Relaxed structures from a DFT study of the aqueous equilibrium [Fe(H2O)6]³⁺ + C6H5O3⁻ ⇌ [Fe(C6H5O3)(H2O)4]²⁺ + 2 H2O; ligand, in any protonation state: maltolate

They can include metastable forms and fragments. Learned potentials proposed many of the starting structures.

A dissolved species (6 C, 1 Fe, 13 H and 7 O atoms, charge +2, sextet), relaxed in B3LYP-D4 in a continuum of water:
27
pbc="F F F"
Fe 0.997 0.919 -0.796
C -0.901 -1.525 3.053
C -1.377 -1.366 1.66
O -2.53 -2 1.38
C -3.103 -1.972 0.171
C -2.562 -1.294 -0.88
C -1.345 -0.596 -0.664
O -0.713 0.087 -1.543
C -0.753 -0.649 0.652
O 0.376 0.012 0.794
H -0.686 -2.587 3.257
H 0.008 -0.934 3.215
H -1.683 -1.201 3.758
H -4.03 -2.546 0.14
H -3.055 -1.293 -1.852
O 2.205 -0.687 -1.415
O 0.071 2.735 -0.294
O 1.283 1.757 -2.702
O 2.738 1.741 0.015
H 2.423 -1.354 -0.742
H 3.034 -0.486 -1.881
H -0.15 2.864 0.644
H 0.492 3.559 -0.593
H 2.182 2.056 -2.922
H 0.977 1.234 -3.463
H 2.649 2.393 0.731
H 3.451 1.134 0.276

A dissolved species (6 C, 1 Fe, 15 H and 8 O atoms, charge +2, sextet), relaxed in B3LYP-D4 in a continuum of water:
30
pbc="F F F"
Fe 1.577 -0.466 0.253
C -2.697 -1.54 -0.098
C -2.532 -0.076 -0.264
O -3.659 0.606 -0.509
C -3.648 1.941 -0.694
C -2.51 2.671 -0.644
C -1.241 2.036 -0.385
O -0.164 2.677 -0.326
C -1.305 0.583 -0.194
O -0.233 -0.118 0.041
H -2.165 -1.884 0.801
H -3.761 -1.8 -0.026
H -2.254 -2.069 -0.959
H -4.647 2.335 -0.881
H -2.55 3.75 -0.799
O 1.199 -2.55 0.377
O 1.513 -0.363 2.374
O 3.622 -0.982 0.484
O 1.927 -0.674 -1.832
O 2.111 1.537 0.167
H 1.26 2.04 -0.052
H 1.822 -3.073 0.909
H 4.213 -0.865 -0.279
H 2.644 -1.269 -2.109
H 2.334 -0.109 2.829
H 0.31 -2.786 0.689
H 1.15 -0.929 -2.356
H 0.817 0.208 2.74
H 4.095 -0.608 1.247
H 2.771 1.777 -0.503

A dissolved species (6 C, 1 Fe, 15 H and 8 O atoms, charge +2, sextet), relaxed in B3LYP-D4 in a continuum of water:
30
pbc="F F F"
Fe 1.163 -1.086 -0.414
C -2.927 0.581 -0.715
C -2.143 1.196 0.384
O -2.68 2.29 0.936
C -2.083 2.948 1.933
C -0.886 2.54 2.437
C -0.252 1.391 1.896
O 0.893 1.015 2.388
C -0.925 0.693 0.837
O -0.448 -0.405 0.292
H -3.862 1.133 -0.876
H -2.335 0.581 -1.645
H -3.153 -0.47 -0.477
H -2.653 3.813 2.27
H -0.414 3.094 3.249
O 2.901 -1.769 -1.468
O 2.134 -0.808 1.197
O 0.166 -1.404 -2.285
O 1.682 0.824 -1.215
O 0.781 -3.128 -0.035
H 1.391 0.233 1.899
H 2.954 -2.73 -1.605
H 3.08 -1.364 -2.334
H 3.1 -0.728 1.16
H -0.803 -1.459 -2.239
H 0.458 -2.15 -2.834
H 2.599 1.107 -1.064
H 1.523 0.928 -2.169
H 0.786 -3.382 0.904
H -0.044 -3.483 -0.408

A dissolved species (6 C, 1 Fe, 13 H and 7 O atoms, charge +2, sextet), relaxed in B3LYP-D4 in a continuum of water:
27
pbc="F F F"
Fe 1.452 0.426 -0.385
C -3.358 1.167 0.488
C -2.53 -0.058 0.53
O -3.196 -1.182 0.847
C -2.609 -2.383 0.925
C -1.279 -2.564 0.687
C -0.505 -1.425 0.345
O 0.75 -1.427 0.091
C -1.169 -0.144 0.271
O -0.407 0.876 -0.048
H -4.125 1.076 -0.299
H -3.88 1.302 1.449
H -2.732 2.043 0.283
H -3.314 -3.17 1.194
H -0.834 -3.556 0.759
O 1.872 2.409 -0.904
O 3.408 -0.235 -0.721
O 2.059 0.81 1.595
O 1.131 0.045 -2.441
H 2.787 2.717 -0.789
H 1.302 3.095 -0.515
H 3.774 -0.245 -1.621
H 4.133 0.012 -0.123
H 1.671 0.235 2.277
H 3.009 0.864 1.795
H 1.891 0.112 -3.044
H 0.698 -0.801 -2.645

A dissolved species (6 C, 1 Fe, 13 H and 7 O atoms, charge +2, sextet), relaxed in B3LYP-D4 in a continuum of water:
27
pbc="F F F"
Fe 0.407 -1.483 -0.318
C -0.913 2.307 2.573
C -0.659 2.223 1.117
O -0.816 3.379 0.447
C -0.63 3.489 -0.874
C -0.266 2.431 -1.652
C -0.083 1.174 -1.019
O 0.251 0.086 -1.608
C -0.285 1.091 0.408
O -0.093 -0.095 0.942
H -1.939 2.665 2.756
H -0.779 1.324 3.04
H -0.219 3.029 3.035
H -0.803 4.505 -1.231
H -0.125 2.555 -2.726
O 2.499 -1.177 -0.24
O 0.81 -2.87 -1.831
O 0.709 -2.835 1.249
O -1.575 -2.118 -0.601
H 2.868 -0.63 -0.954
H 3.058 -1.971 -0.193
H 1.636 -2.76 -2.333
H 0.116 -3.068 -2.483
H 0.627 -3.782 1.041
H 0.187 -2.687 2.056
H -1.752 -3.074 -0.589
H -2.232 -1.71 -0.012

A dissolved species (6 C, 1 Fe, 15 H and 8 O atoms, charge +2, sextet), relaxed in B3LYP-D4 in a continuum of water:
30
pbc="F F F"
Fe -0.581 -1.567 0.137
C -1.28 2.926 0.466
C 0.082 2.566 0
O 0.9 3.602 -0.235
C 2.164 3.421 -0.66
C 2.688 2.19 -0.872
C 1.896 1.01 -0.644
O 2.337 -0.156 -0.823
C 0.525 1.259 -0.186
O -0.304 0.276 0.051
H -1.442 2.546 1.488
H -2.038 2.455 -0.179
H -1.412 4.015 0.459
H 2.686 4.367 -0.803
H 3.717 2.091 -1.218
O 1.337 -1.96 0.967
O -2.475 -1.596 -0.812
O 0.319 -1.836 -1.753
O -1.504 -1.461 2.004
O -0.815 -3.682 0.24
H 1.933 -1.346 0.471
H 1.424 -1.727 1.906
H -2.503 -1.176 -1.688
H -3.209 -1.205 -0.306
H 1.153 -1.313 -1.732
H 0.566 -2.748 -1.981
H -1.918 -0.62 2.264
H -2.115 -2.169 2.271
H -1.72 -4.028 0.169
H -0.409 -4.136 0.997

A dissolved species (6 C, 1 Fe, 13 H and 7 O atoms, charge +2, sextet), relaxed in B3LYP-D4 in a continuum of water:
27
pbc="F F F"
Fe 0.604 0.759 1.182
C -2.79 -1.815 -1.308
C -1.458 -1.308 -1.706
O -1.096 -1.599 -2.969
C 0.075 -1.221 -3.498
C 1.001 -0.51 -2.795
C 0.694 -0.165 -1.452
O 1.454 0.494 -0.66
C -0.58 -0.585 -0.914
O -0.814 -0.237 0.333
H -3.563 -1.419 -1.987
H -2.812 -2.915 -1.381
H -3.019 -1.515 -0.279
H 0.186 -1.549 -4.531
H 1.944 -0.219 -3.256
O -0.345 0.994 3.026
O 1.501 -0.955 1.996
O 2.352 1.81 1.695
O -0.199 2.635 0.682
H -0.628 1.88 3.309
H 0.012 0.544 3.81
H 1.996 -0.862 2.828
H 0.938 -1.742 2.097
H 2.497 1.981 2.642
H 3.192 1.463 1.35
H 0.013 3.384 1.264
H -1.156 2.674 0.52

A dissolved species with 12 outer waters (6 C, 1 Fe, 37 H and 19 O atoms, charge +2, sextet), relaxed in B3LYP-D4 in a continuum of water:
63
pbc="F F F"
Fe -0.534 -0.314 -0.838
C -1.8 -3.338 2.915
C -2.408 -3.134 1.577
O -3.503 -3.885 1.331
C -4.178 -3.825 0.181
C -3.811 -2.995 -0.836
C -2.671 -2.171 -0.647
O -2.205 -1.346 -1.512
C -1.971 -2.255 0.607
O -0.91 -1.468 0.732
H -1.982 -4.364 3.264
H -0.72 -3.145 2.875
H -2.241 -2.639 3.646
H -5.031 -4.504 0.164
H -4.381 -2.97 -1.765
O 0.717 -1.793 -1.672
O -1.663 1.264 -0.163
O -0.491 0.624 -2.664
O 1.089 0.546 -0.031
H 1.013 -2.413 -0.962
H 1.557 -1.443 -2.067
H -1.576 1.463 0.824
H -1.466 2.117 -0.633
H 0.408 0.971 -2.947
H -0.874 0.079 -3.401
H 1.24 1.532 0.014
H 1.946 0.055 0.126
O 1.469 -3.026 0.643
H 1.478 -3.96 0.903
H 0.653 -2.643 1.021
O 0.163 -0.39 3.06
H -0.195 -0.865 2.277
H 1.091 -0.221 2.836
O 1.404 3.169 0.033
H 2.287 3.534 -0.129
H 1.075 3.575 0.876
O 3.133 -0.775 -2.379
H 3.41 -0.818 -1.432
H 3.784 -1.288 -2.882
O 1.922 1.526 -3.227
H 2.474 0.744 -2.983
H 2.107 1.692 -4.163
O -1.773 5.441 0.626
H -1.555 4.896 -0.165
H -1.581 6.355 0.366
O 0.072 4.166 2.164
H 0.421 4.679 2.907
H -0.584 4.75 1.701
O -1.384 1.808 2.398
H -0.789 1.09 2.722
H -0.842 2.63 2.417
O 3.252 -0.924 0.326
H 3.882 -0.7 1.054
H 2.801 -1.761 0.574
O -0.946 3.618 -1.278
H -0.95 3.689 -2.245
H 0 3.538 -1.009
O -1.9 -1.044 -4.252
H -1.415 -1.775 -4.666
H -2.203 -1.394 -3.388
O 4.977 -0.292 2.353
H 5.906 -0.252 2.076
H 4.802 0.578 2.746
